Relaxed structures: P21/m HfS3(001) on Pn-3m Cu2O(110)

3 cells of HfS3(001) on 2 of Cu2O(110), with [1-10] along [1-10]; the film is strained by −3.6% and −3.9% in the plane and +2.5% along its normal. The learned potential PET-MAD placed the film on the substrate, for up to three pairs of terminations. DFT then relaxed up to 6 Å on each side of the interface, with the rest of the substrate held and the rest of the film rigid, and the same atoms of each slab alone.

The interface (64 Cu, 18 Hf, 32 O and 54 S atoms), relaxed in r2SCAN+rVV10:
168
Lattice="0 5.996 0 -8.4796 0 0 0 0 64" pbc="T T F"
Cu -6.662 3.002 7.668
Cu -2.422 3.002 7.668
O -8.43 3.002 8.321
O -4.191 3.002 8.321
O -6.235 0.005 8.351
O -1.995 0.005 8.351
Cu -5.117 1.411 8.479
Cu -0.877 1.411 8.479
Cu -5.115 4.595 8.483
Cu -0.875 4.595 8.483
Cu -7.337 0.005 9.797
Cu -3.097 0.005 9.797
Cu -7.556 2.997 9.984
Cu -3.316 2.997 9.984
O -8.429 0.005 11.297
O -4.189 0.005 11.297
Cu -5.24 1.518 11.34
Cu -1 1.518 11.34
Cu -5.236 4.486 11.335
Cu -0.996 4.486 11.335
O -6.327 3.004 11.364
O -2.087 3.004 11.364
Cu -7.42 0 12.819
Cu -3.18 0 12.819
Cu -7.42 2.998 12.819
Cu -3.18 2.998 12.819
O -6.36 0 14.318
O -2.12 0 14.318
Cu -5.3 1.499 14.318
Cu -1.06 1.499 14.318
O -4.24 2.998 14.318
O 0 2.998 14.318
Cu -5.3 4.497 14.318
Cu -1.06 4.497 14.318
Cu -7.42 0 15.817
Cu -3.18 0 15.817
Cu -7.42 2.998 15.817
Cu -3.18 2.998 15.817
O -4.24 0 17.316
O 0 0 17.316
Cu -5.3 1.499 17.316
Cu -1.06 1.499 17.316
O -6.36 2.998 17.316
O -2.12 2.998 17.316
Cu -5.3 4.497 17.316
Cu -1.06 4.497 17.316
Cu -7.42 0 18.815
Cu -3.18 0 18.815
Cu -7.42 2.998 18.815
Cu -3.18 2.998 18.815
O -6.36 0 20.314
O -2.12 0 20.314
Cu -5.3 1.499 20.314
Cu -1.06 1.499 20.314
O -4.24 2.998 20.314
O 0 2.998 20.314
Cu -5.3 4.497 20.314
Cu -1.06 4.497 20.314
Cu -7.42 0 21.813
Cu -3.18 0 21.813
Cu -7.42 2.998 21.813
Cu -3.18 2.998 21.813
O -4.24 0 23.312
O 0 0 23.312
Cu -5.3 1.499 23.312
Cu -1.06 1.499 23.312
O -6.36 2.998 23.312
O -2.12 2.998 23.312
Cu -5.3 4.497 23.312
Cu -1.06 4.497 23.312
Cu -7.42 0 24.811
Cu -3.18 0 24.811
Cu -7.42 2.998 24.811
Cu -3.18 2.998 24.811
O -6.335 0.006 26.278
O -2.098 0.004 26.278
Cu -5.275 1.504 26.302
Cu -1.039 1.502 26.301
O -8.467 3.002 26.305
O -4.219 3.004 26.309
Cu -5.278 4.502 26.296
Cu -1.041 4.501 26.297
Cu -7.45 0.017 27.745
Cu -3.188 0.009 27.761
Cu -7.409 3.015 27.814
Cu -3.186 3.011 27.84
Cu -5.319 1.542 29.137
Cu -5.311 4.506 29.14
Cu -1.105 4.498 29.145
O -4.255 0.025 29.244
O -0.058 0.026 29.218
Cu -1.127 1.535 29.178
O -6.351 3.03 29.265
O -2.147 3.025 29.307
Cu -7.043 0.027 30.414
Cu -2.822 0.049 30.511
S -5.859 0.734 32.123
S -4.551 2.588 32.09
S -0.216 2.706 32.067
S -7.422 4.522 32.125
S -1.613 0.694 32.199
S -3.146 4.557 32.197
Hf -3.784 0.626 33.642
Hf -0.998 4.617 33.641
Hf -6.628 2.639 33.655
S -8.047 0.633 34.634
S -2.396 2.629 34.642
S -5.225 4.635 34.641
S -5.211 1.625 35.554
S -8.051 3.633 35.559
S -2.392 5.629 35.565
Hf -0.98 1.632 36.529
Hf -3.807 3.631 36.529
Hf -6.633 5.629 36.529
S -7.441 1.48 38.116
S -2.998 1.796 38.128
S -1.788 3.479 38.116
S -5.825 3.795 38.128
S -4.615 5.478 38.116
S -0.172 5.794 38.128
S -5.282 1.542 41.231
S -8.109 3.54 41.231
S -2.455 5.539 41.231
S -0.827 1.852 41.251
S -3.654 3.851 41.251
S -6.48 5.85 41.251
Hf -7.288 1.705 42.835
Hf -1.635 3.704 42.835
Hf -4.461 5.703 42.835
S -3.049 1.706 43.776
S -5.875 3.705 43.776
S -0.222 5.703 43.776
S -5.873 0.707 44.729
S -0.221 2.706 44.729
S -3.047 4.705 44.729
Hf -1.634 0.707 45.673
Hf -4.46 2.706 45.673
Hf -7.287 4.705 45.673
S -8.095 0.556 47.26
S -3.652 0.872 47.272
S -2.442 2.554 47.26
S -6.479 2.871 47.272
S -5.269 4.553 47.26
S -0.825 4.869 47.272
S -5.936 0.617 50.375
S -1.481 0.928 50.395
S -0.283 2.616 50.375
S -4.308 2.926 50.395
S -3.109 4.614 50.375
S -7.134 4.925 50.395
Hf -7.942 0.781 51.979
Hf -2.289 2.779 51.979
Hf -5.115 4.778 51.979
S -3.702 0.78 52.913
S -6.528 2.779 52.913
S -0.875 4.777 52.913
S -0.875 1.781 53.864
S -3.701 3.779 53.864
S -6.528 5.778 53.864
Hf -5.115 1.78 54.803
Hf -7.942 3.779 54.803
Hf -2.289 5.777 54.803
S -3.1 1.634 56.383
S -7.125 1.939 56.404
S -5.926 3.633 56.383
S -1.472 3.937 56.404
S -0.273 5.632 56.383
S -4.298 5.936 56.404

The strained slab of P21/m HfS3(001) alone (18 Hf and 54 S atoms), relaxed in r2SCAN+rVV10:
72
Lattice="0 5.996 0 -8.4796 0 0 0 0 38.4" pbc="T T F"
S -1.771 0.494 7.043
S -5.793 0.79 7.032
S -4.598 2.492 7.043
S -0.141 2.788 7.032
S -7.424 4.491 7.043
S -2.967 4.787 7.032
Hf -3.785 0.637 8.626
Hf -6.612 2.636 8.626
Hf -0.959 4.635 8.626
S -8.025 0.637 9.577
S -2.372 2.636 9.577
S -5.198 4.635 9.577
S -5.199 1.636 10.527
S -8.025 3.635 10.527
S -2.372 5.633 10.527
Hf -0.958 1.635 11.476
Hf -3.785 3.634 11.476
Hf -6.611 5.633 11.476
S -7.419 1.484 13.063
S -2.976 1.8 13.074
S -1.766 3.482 13.063
S -5.803 3.799 13.074
S -4.593 5.481 13.063
S -0.15 5.797 13.074
S -5.26 1.545 16.178
S -0.805 1.856 16.197
S -8.087 3.544 16.178
S -3.632 3.855 16.197
S -2.433 5.542 16.178
S -6.458 5.853 16.197
Hf -7.266 1.709 17.781
Hf -1.613 3.707 17.781
Hf -4.439 5.706 17.781
S -3.027 1.709 18.723
S -5.853 3.708 18.723
S -0.2 5.707 18.723
S -5.851 0.711 19.676
S -0.199 2.71 19.676
S -3.025 4.708 19.676
Hf -1.612 0.711 20.62
Hf -4.439 2.709 20.62
Hf -7.265 4.708 20.62
S -8.073 0.559 22.207
S -3.63 0.876 22.218
S -2.42 2.558 22.207
S -6.457 2.874 22.218
S -5.247 4.557 22.207
S -0.803 4.873 22.218
S -5.914 0.621 25.322
S -1.459 0.931 25.341
S -0.261 2.619 25.322
S -4.286 2.93 25.341
S -3.087 4.618 25.322
S -7.112 4.929 25.341
Hf -7.92 0.784 26.925
Hf -2.267 2.783 26.925
Hf -5.093 4.782 26.925
S -3.68 0.783 27.86
S -6.506 2.782 27.86
S -0.853 4.781 27.86
S -0.853 1.784 28.81
S -3.679 3.783 28.81
S -6.506 5.782 28.81
Hf -5.093 1.784 29.75
Hf -7.92 3.782 29.75
Hf -2.267 5.781 29.75
S -3.078 1.638 31.329
S -5.904 3.636 31.329
S -0.251 5.635 31.329
S -7.103 1.942 31.351
S -1.45 3.941 31.351
S -4.276 5.939 31.351
